Relaxed structures from a DFT study of CH2CC adsorbed on Si-terminated MnP-type RhSi(011) (axes b < a < c)

They can include metastable forms and reference structures, such as a clean host or a free molecule. Learned potentials proposed many of the starting structures, and made any amorphous part.

A slab (C3H2Rh48Si48), relaxed in rev-vdW-DF2 with the first 48 atoms held:
101
Lattice="13.2151 0 0 -5.5688 11.9845 0 0 0 25" pbc="T T F"
Si 12.645 1.027 6
Si 5.431 1.414 6
Si 7.949 4.023 6
Si 0.735 4.41 6
Si 3.253 7.019 6
Si 9.255 7.406 6
Si -1.443 10.016 6
Si 4.559 10.403 6
Rh 10.353 0.718 6.726
Rh 1.421 2.201 6.726
Rh 5.657 3.714 6.726
Rh 9.94 5.197 6.726
Rh 0.961 6.71 6.726
Rh 5.244 8.194 6.726
Rh -3.735 9.707 6.726
Rh 0.548 11.19 6.726
Rh 3.475 0.243 6.992
Rh 7.711 1.756 6.992
Rh -1.221 3.239 6.992
Rh 3.015 4.752 6.992
Rh 7.298 6.235 6.992
Rh -1.681 7.748 6.992
Rh 2.602 9.231 6.992
Rh 6.838 10.744 6.992
Si 3.701 2.543 7.718
Si 9.702 2.93 7.718
Si -0.995 5.539 7.718
Si 5.006 5.926 7.718
Si 7.524 8.535 7.718
Si 0.31 8.922 7.718
Si 2.828 11.531 7.718
Si -4.386 11.918 7.718
Si 0.161 2.173 8.795
Si 6.162 2.559 8.795
Si 8.68 5.169 8.795
Si 1.466 5.556 8.795
Si 3.984 8.165 8.795
Si -3.23 8.552 8.795
Si -0.712 11.161 8.795
Si 5.289 11.548 8.795
Rh 6.848 0.35 9.521
Rh 11.084 1.863 9.521
Rh 2.152 3.346 9.521
Rh 6.388 4.859 9.521
Rh -2.544 6.343 9.521
Rh 1.692 7.856 9.521
Rh 5.975 9.339 9.521
Rh -3.004 10.852 9.521
Rh 4.225 1.398 9.732
Rh 8.437 2.924 9.731
Rh -0.469 4.391 9.729
Rh 3.737 5.913 9.721
Rh 8.056 7.389 9.696
Rh -0.953 8.914 9.731
Rh 3.359 10.385 9.726
Rh 7.567 11.906 9.727
Si 5.762 7.086 10.444
Si 9.125 0.708 10.476
Si 1.928 1.083 10.487
Si 4.439 3.71 10.504
Si 10.448 4.077 10.47
Si -0.272 6.699 10.477
Si 8.24 9.69 10.493
Si 1.06 10.072 10.47
Si 5.606 0.468 11.668
Si 11.717 0.775 11.665
Si 0.931 3.456 11.671
Si 6.958 3.818 11.725
Si 9.427 6.458 11.651
Si 2.295 6.759 11.659
Si 4.794 9.405 11.714
Si -2.399 9.781 11.676
Rh 7.132 6.16 12.13
Rh 7.708 1.581 12.249
Rh -1.381 3.159 12.244
Rh 2.444 9.146 12.226
Rh 3.306 0.163 12.261
Rh 3.026 4.554 12.25
Rh -1.686 7.569 12.251
Rh 6.841 10.555 12.257
Rh 4.506 7.113 12.384
Rh 0.721 1.171 12.506
Rh 5.02 2.638 12.505
Rh 9.229 4.157 12.482
Rh 0.312 5.632 12.5
Rh 8.82 8.613 12.498
Rh -0.157 10.152 12.487
Rh 4.145 11.613 12.487
Si 9.936 1.942 13.021
Si -1.997 5.334 13.03
Si 0.544 7.943 13.032
Si 1.846 11.326 13.017
Si 2.719 2.35 13.075
Si -4.173 10.919 13.066
Si 5.256 4.973 13.301
Si 6.534 8.273 13.284
C 5.993 7.782 14.965
C 5.381 5.232 15.268
C 5.674 6.634 15.317
H 6.16 4.598 15.721
H 4.397 4.958 15.682

A slab (C3H2Rh48Si48), relaxed in rev-vdW-DF2 with the first 48 atoms held:
101
Lattice="13.2151 0 0 -5.5688 11.9845 0 0 0 25" pbc="T T F"
Si 12.645 1.027 6
Si 5.431 1.414 6
Si 7.949 4.023 6
Si 0.735 4.41 6
Si 3.253 7.019 6
Si 9.255 7.406 6
Si -1.443 10.016 6
Si 4.559 10.403 6
Rh 10.353 0.718 6.726
Rh 1.421 2.201 6.726
Rh 5.657 3.714 6.726
Rh 9.94 5.197 6.726
Rh 0.961 6.71 6.726
Rh 5.244 8.194 6.726
Rh -3.735 9.707 6.726
Rh 0.548 11.19 6.726
Rh 3.475 0.243 6.992
Rh 7.711 1.756 6.992
Rh -1.221 3.239 6.992
Rh 3.015 4.752 6.992
Rh 7.298 6.235 6.992
Rh -1.681 7.748 6.992
Rh 2.602 9.231 6.992
Rh 6.838 10.744 6.992
Si 3.701 2.543 7.718
Si 9.702 2.93 7.718
Si -0.995 5.539 7.718
Si 5.006 5.926 7.718
Si 7.524 8.535 7.718
Si 0.31 8.922 7.718
Si 2.828 11.531 7.718
Si -4.386 11.918 7.718
Si 0.161 2.173 8.795
Si 6.162 2.559 8.795
Si 8.68 5.169 8.795
Si 1.466 5.556 8.795
Si 3.984 8.165 8.795
Si -3.23 8.552 8.795
Si -0.712 11.161 8.795
Si 5.289 11.548 8.795
Rh 6.848 0.35 9.521
Rh 11.084 1.863 9.521
Rh 2.152 3.346 9.521
Rh 6.388 4.859 9.521
Rh -2.544 6.343 9.521
Rh 1.692 7.856 9.521
Rh 5.975 9.339 9.521
Rh -3.004 10.852 9.521
Rh 4.225 1.395 9.735
Rh 8.439 2.918 9.73
Rh 3.742 5.918 9.735
Rh 8.044 7.386 9.734
Rh 3.354 10.384 9.745
Rh 7.57 11.907 9.731
Rh -0.468 4.406 9.752
Rh -0.932 8.941 9.779
Si 9.114 0.719 10.47
Si 1.937 1.072 10.484
Si 4.426 3.704 10.475
Si 10.444 4.079 10.48
Si -0.281 6.716 10.48
Si 5.745 7.075 10.474
Si 8.248 9.695 10.472
Si 1.066 10.106 10.464
Si 0.918 3.412 11.65
Si 4.719 9.44 11.645
Si 5.649 0.414 11.667
Si 11.708 0.795 11.663
Si 6.992 3.782 11.658
Si 9.413 6.429 11.657
Si 2.247 6.784 11.673
Si -2.402 9.752 11.666
Rh 2.408 9.149 12.209
Rh 6.82 10.558 12.248
Rh 3.325 0.133 12.264
Rh 7.705 1.582 12.26
Rh -1.389 3.154 12.264
Rh 2.997 4.562 12.254
Rh 7.11 6.155 12.26
Rh -1.722 7.523 12.26
Rh 0.72 1.141 12.505
Rh 5.009 2.614 12.485
Rh 9.213 4.143 12.494
Rh 0.296 5.577 12.473
Rh 4.499 7.152 12.482
Rh 8.814 8.615 12.49
Rh 4.139 11.614 12.465
Rh -0.186 10.085 12.568
Si 9.931 1.933 13.046
Si 2.716 2.322 13.035
Si 5.216 4.934 13.028
Si 6.505 8.328 13.035
Si -4.17 10.915 13.04
Si -2.031 5.314 13.07
Si 1.915 11.42 13.242
Si 0.356 7.706 13.349
C 1.302 9.101 13.969
C 0.884 10.402 14.442
C -0.442 10.639 14.856
H -0.788 11.662 15.005
H -1.034 9.838 15.307

A slab (C3H2Rh48Si48), relaxed in rev-vdW-DF2 with the first 48 atoms held:
101
Lattice="13.2151 0 0 -5.5688 11.9845 0 0 0 25" pbc="T T F"
Si 12.645 1.027 6
Si 5.431 1.414 6
Si 7.949 4.023 6
Si 0.735 4.41 6
Si 3.253 7.019 6
Si 9.255 7.406 6
Si -1.443 10.016 6
Si 4.559 10.403 6
Rh 10.353 0.718 6.726
Rh 1.421 2.201 6.726
Rh 5.657 3.714 6.726
Rh 9.94 5.197 6.726
Rh 0.961 6.71 6.726
Rh 5.244 8.194 6.726
Rh -3.735 9.707 6.726
Rh 0.548 11.19 6.726
Rh 3.475 0.243 6.992
Rh 7.711 1.756 6.992
Rh -1.221 3.239 6.992
Rh 3.015 4.752 6.992
Rh 7.298 6.235 6.992
Rh -1.681 7.748 6.992
Rh 2.602 9.231 6.992
Rh 6.838 10.744 6.992
Si 3.701 2.543 7.718
Si 9.702 2.93 7.718
Si -0.995 5.539 7.718
Si 5.006 5.926 7.718
Si 7.524 8.535 7.718
Si 0.31 8.922 7.718
Si 2.828 11.531 7.718
Si -4.386 11.918 7.718
Si 0.161 2.173 8.795
Si 6.162 2.559 8.795
Si 8.68 5.169 8.795
Si 1.466 5.556 8.795
Si 3.984 8.165 8.795
Si -3.23 8.552 8.795
Si -0.712 11.161 8.795
Si 5.289 11.548 8.795
Rh 6.848 0.35 9.521
Rh 11.084 1.863 9.521
Rh 2.152 3.346 9.521
Rh 6.388 4.859 9.521
Rh -2.544 6.343 9.521
Rh 1.692 7.856 9.521
Rh 5.975 9.339 9.521
Rh -3.004 10.852 9.521
Rh 4.224 1.4 9.738
Rh 8.438 2.925 9.733
Rh -0.476 4.39 9.733
Rh 3.749 5.927 9.739
Rh 8.052 7.389 9.73
Rh -0.951 8.912 9.731
Rh 3.354 10.384 9.73
Rh 7.569 11.909 9.742
Si 9.124 0.709 10.479
Si 1.929 1.085 10.489
Si 4.435 3.71 10.48
Si 10.443 4.078 10.479
Si -0.275 6.7 10.476
Si 5.769 7.079 10.451
Si 8.235 9.707 10.474
Si 1.062 10.067 10.478
Si 9.415 6.447 11.64
Si 5.615 0.446 11.658
Si 11.705 0.802 11.667
Si 0.907 3.451 11.666
Si 6.953 3.812 11.698
Si 2.296 6.761 11.659
Si 4.781 9.427 11.684
Si -2.377 9.791 11.665
Rh 3.007 4.544 12.223
Rh 2.46 9.137 12.248
Rh 3.312 0.165 12.269
Rh 7.702 1.582 12.255
Rh -1.396 3.171 12.268
Rh 7.083 6.175 12.254
Rh -1.697 7.574 12.255
Rh 6.83 10.582 12.292
Rh 4.541 7.114 12.444
Rh 0.714 1.169 12.506
Rh 5.004 2.611 12.486
Rh 9.207 4.167 12.491
Rh 0.305 5.635 12.496
Rh 8.823 8.618 12.454
Rh -0.146 10.146 12.502
Rh 4.148 11.624 12.495
Si 9.921 1.953 13.036
Si -2.007 5.345 13.035
Si 0.541 7.936 13.034
Si 1.851 11.323 13.027
Si 2.7 2.347 13.076
Si -4.147 10.929 13.052
Si 5.174 4.851 13.289
Si 6.57 8.462 13.287
C 6.05 6.887 13.983
C 5.642 5.812 14.847
C 5.643 5.682 16.188
H 5.292 4.766 16.664
H 6.016 6.482 16.833

A slab (C3H2Rh48Si48), relaxed in rev-vdW-DF2 with the first 48 atoms held:
101
Lattice="13.2151 0 0 -5.5688 11.9845 0 0 0 25" pbc="T T F"
Si 12.645 1.027 6
Si 5.431 1.414 6
Si 7.949 4.023 6
Si 0.735 4.41 6
Si 3.253 7.019 6
Si 9.255 7.406 6
Si -1.443 10.016 6
Si 4.559 10.403 6
Rh 10.353 0.718 6.726
Rh 1.421 2.201 6.726
Rh 5.657 3.714 6.726
Rh 9.94 5.197 6.726
Rh 0.961 6.71 6.726
Rh 5.244 8.194 6.726
Rh -3.735 9.707 6.726
Rh 0.548 11.19 6.726
Rh 3.475 0.243 6.992
Rh 7.711 1.756 6.992
Rh -1.221 3.239 6.992
Rh 3.015 4.752 6.992
Rh 7.298 6.235 6.992
Rh -1.681 7.748 6.992
Rh 2.602 9.231 6.992
Rh 6.838 10.744 6.992
Si 3.701 2.543 7.718
Si 9.702 2.93 7.718
Si -0.995 5.539 7.718
Si 5.006 5.926 7.718
Si 7.524 8.535 7.718
Si 0.31 8.922 7.718
Si 2.828 11.531 7.718
Si -4.386 11.918 7.718
Si 0.161 2.173 8.795
Si 6.162 2.559 8.795
Si 8.68 5.169 8.795
Si 1.466 5.556 8.795
Si 3.984 8.165 8.795
Si -3.23 8.552 8.795
Si -0.712 11.161 8.795
Si 5.289 11.548 8.795
Rh 6.848 0.35 9.521
Rh 11.084 1.863 9.521
Rh 2.152 3.346 9.521
Rh 6.388 4.859 9.521
Rh -2.544 6.343 9.521
Rh 1.692 7.856 9.521
Rh 5.975 9.339 9.521
Rh -3.004 10.852 9.521
Rh 8.441 2.924 9.734
Rh -0.464 4.394 9.736
Rh 8.047 7.388 9.737
Rh -0.947 8.913 9.738
Rh 3.348 10.386 9.735
Rh 7.577 11.917 9.742
Rh 4.244 1.412 9.76
Rh 3.735 5.909 9.801
Si 9.12 0.711 10.483
Si 1.946 1.082 10.486
Si 4.42 3.732 10.46
Si 10.452 4.078 10.476
Si -0.267 6.701 10.476
Si 5.775 7.069 10.475
Si 8.255 9.699 10.485
Si 1.064 10.062 10.489
Si 5.602 0.421 11.657
Si 11.689 0.795 11.657
Si 0.981 3.436 11.656
Si 6.956 3.813 11.674
Si 9.457 6.46 11.655
Si 2.322 6.81 11.654
Si 4.754 9.479 11.666
Si -2.382 9.77 11.665
Rh 7.691 1.593 12.245
Rh 3.291 0.125 12.275
Rh -1.364 3.168 12.253
Rh 7.171 6.157 12.276
Rh -1.667 7.565 12.268
Rh 2.459 9.162 12.285
Rh 6.846 10.578 12.273
Rh 4.936 2.581 12.399
Rh 0.7 1.157 12.48
Rh 9.231 4.167 12.489
Rh 2.957 4.628 12.484
Rh 0.333 5.633 12.499
Rh 4.553 7.168 12.47
Rh 8.838 8.622 12.502
Rh -0.149 10.146 12.512
Rh 4.136 11.645 12.514
Si 9.932 1.966 13.029
Si -1.977 5.331 13.029
Si 0.554 7.944 13.047
Si 6.535 8.35 13.048
Si -4.148 10.915 13.066
Si 1.843 11.338 13.052
Si 2.663 2.158 13.3
Si 5.399 5.116 13.323
C 4.475 3.744 14.043
C 3.087 3.619 14.402
C 2.266 4.748 14.658
H 1.197 4.591 14.832
H 2.698 5.655 15.091

A slab (C3H2Rh48Si48), relaxed in rev-vdW-DF2 with the first 48 atoms held:
101
Lattice="13.2151 0 0 -5.5688 11.9845 0 0 0 25" pbc="T T F"
Si 12.645 1.027 6
Si 5.431 1.414 6
Si 7.949 4.023 6
Si 0.735 4.41 6
Si 3.253 7.019 6
Si 9.255 7.406 6
Si -1.443 10.016 6
Si 4.559 10.403 6
Rh 10.353 0.718 6.726
Rh 1.421 2.201 6.726
Rh 5.657 3.714 6.726
Rh 9.94 5.197 6.726
Rh 0.961 6.71 6.726
Rh 5.244 8.194 6.726
Rh -3.735 9.707 6.726
Rh 0.548 11.19 6.726
Rh 3.475 0.243 6.992
Rh 7.711 1.756 6.992
Rh -1.221 3.239 6.992
Rh 3.015 4.752 6.992
Rh 7.298 6.235 6.992
Rh -1.681 7.748 6.992
Rh 2.602 9.231 6.992
Rh 6.838 10.744 6.992
Si 3.701 2.543 7.718
Si 9.702 2.93 7.718
Si -0.995 5.539 7.718
Si 5.006 5.926 7.718
Si 7.524 8.535 7.718
Si 0.31 8.922 7.718
Si 2.828 11.531 7.718
Si -4.386 11.918 7.718
Si 0.161 2.173 8.795
Si 6.162 2.559 8.795
Si 8.68 5.169 8.795
Si 1.466 5.556 8.795
Si 3.984 8.165 8.795
Si -3.23 8.552 8.795
Si -0.712 11.161 8.795
Si 5.289 11.548 8.795
Rh 6.848 0.35 9.521
Rh 11.084 1.863 9.521
Rh 2.152 3.346 9.521
Rh 6.388 4.859 9.521
Rh -2.544 6.343 9.521
Rh 1.692 7.856 9.521
Rh 5.975 9.339 9.521
Rh -3.004 10.852 9.521
Rh 4.225 1.398 9.734
Rh 8.437 2.924 9.73
Rh -0.47 4.391 9.729
Rh 3.733 5.908 9.713
Rh 8.057 7.389 9.695
Rh -0.953 8.915 9.732
Rh 3.359 10.384 9.729
Rh 7.567 11.905 9.724
Si 5.759 7.084 10.431
Si 9.126 0.709 10.476
Si 1.926 1.083 10.487
Si 4.437 3.706 10.503
Si 10.449 4.077 10.47
Si -0.273 6.7 10.478
Si 8.24 9.693 10.491
Si 1.062 10.073 10.474
Si 2.296 6.766 11.65
Si 5.609 0.478 11.67
Si 11.719 0.782 11.665
Si 0.932 3.456 11.669
Si 6.963 3.826 11.72
Si 9.433 6.464 11.653
Si 4.798 9.412 11.732
Si -2.395 9.785 11.676
Rh 7.131 6.173 12.132
Rh 7.712 1.589 12.246
Rh -1.379 3.165 12.248
Rh 3.029 4.558 12.242
Rh 2.447 9.152 12.239
Rh 3.31 0.17 12.264
Rh -1.679 7.574 12.257
Rh 6.843 10.563 12.253
Rh 4.515 7.125 12.365
Rh 0.724 1.175 12.509
Rh 5.028 2.657 12.519
Rh 9.23 4.166 12.48
Rh 0.319 5.636 12.497
Rh 8.823 8.615 12.49
Rh -0.153 10.159 12.491
Rh 4.147 11.622 12.491
Si 9.938 1.95 13.024
Si -1.99 5.34 13.03
Si 0.55 7.947 13.034
Si 1.848 11.335 13.019
Si 2.723 2.356 13.077
Si -4.173 10.922 13.063
Si 5.232 4.984 13.308
Si 6.536 8.272 13.291
C 5.463 5.578 15.024
C 6.227 8.096 15.248
C 5.774 6.741 15.331
H 5.474 8.843 15.546
H 7.167 8.29 15.788
